Relaxed point defects in TiFe (Pm-3m)

Each is one defect in a periodic cell, named by the atoms that it adds and removes. Nearby atoms may have rearranged, and its site needn't be the most stable one. Unless it was free, the lattice is the bulk crystal's, which may come from another functional.

Cu in place of one Fe atom (CuFe31Ti32), relaxed in r2SCAN:
64
Lattice="5.8757 -5.8757 -5.8757 5.8757 5.8757 -5.8757 5.8757 5.8757 5.8757" pbc="T T T"
Fe 7.345 1.469 -7.345
Fe 10.278 1.469 -7.34
Ti 5.877 0.003 -5.874
Ti 8.812 0.003 -5.874
Ti 5.877 2.935 -5.874
Ti 8.812 2.935 -5.874
Ti 11.753 2.936 -5.873
Fe 7.345 -1.46 -4.407
Fe 4.407 1.469 -4.407
Fe 7.345 1.469 -4.407
Fe 10.283 1.469 -4.407
Fe 7.345 4.398 -4.407
Fe 10.287 4.402 -4.407
Fe 13.22 4.407 -4.407
Ti 5.864 -2.926 -2.926
Ti 5.877 0.003 -2.939
Ti 8.812 0.003 -2.939
Ti 5.877 2.935 -2.939
Ti 8.812 2.935 -2.939
Ti 11.753 2.936 -2.941
Ti 5.864 5.864 -2.926
Ti 8.825 5.864 -2.926
Ti 11.754 5.877 -2.939
Ti 14.686 5.877 -2.939
Fe 4.407 -1.469 -1.469
Fe 7.345 -1.464 -1.464
Fe 4.411 1.469 -1.473
Fe 7.345 1.469 -1.469
Fe 10.278 1.469 -1.473
Fe 4.407 4.407 -1.469
Fe 7.345 4.402 -1.464
Fe 10.283 4.407 -1.469
Fe 13.22 4.411 -1.473
Fe 7.345 7.345 -1.46
Fe 10.287 7.345 -1.464
Ti 2.95 -0.012 -0.012
Ti 5.879 0.001 0.001
Ti 8.811 0.001 0.001
Ti 2.95 2.95 -0.012
Ti 5.879 2.936 0.001
Ti 8.811 2.936 0.001
Ti 11.74 2.95 -0.012
Ti 5.877 5.877 0.003
Ti 8.812 5.877 0.003
Ti 8.812 8.812 0.003
Cu 1.469 1.469 1.469
Fe 4.415 1.469 1.469
Fe 7.345 1.469 1.469
Fe 10.274 1.469 1.469
Fe 4.411 4.411 1.469
Fe 7.345 4.407 1.469
Fe 10.278 4.411 1.469
Fe 7.345 7.345 1.469
Fe 10.278 10.278 1.469
Ti 2.95 2.95 2.95
Ti 5.879 2.936 2.936
Ti 8.811 2.936 2.936
Ti 5.877 5.877 2.935
Ti 8.812 5.877 2.935
Ti 8.812 8.812 2.935
Fe 4.407 4.407 4.407
Fe 7.345 4.402 4.402
Fe 7.345 7.345 4.398
Ti 5.864 5.864 5.864
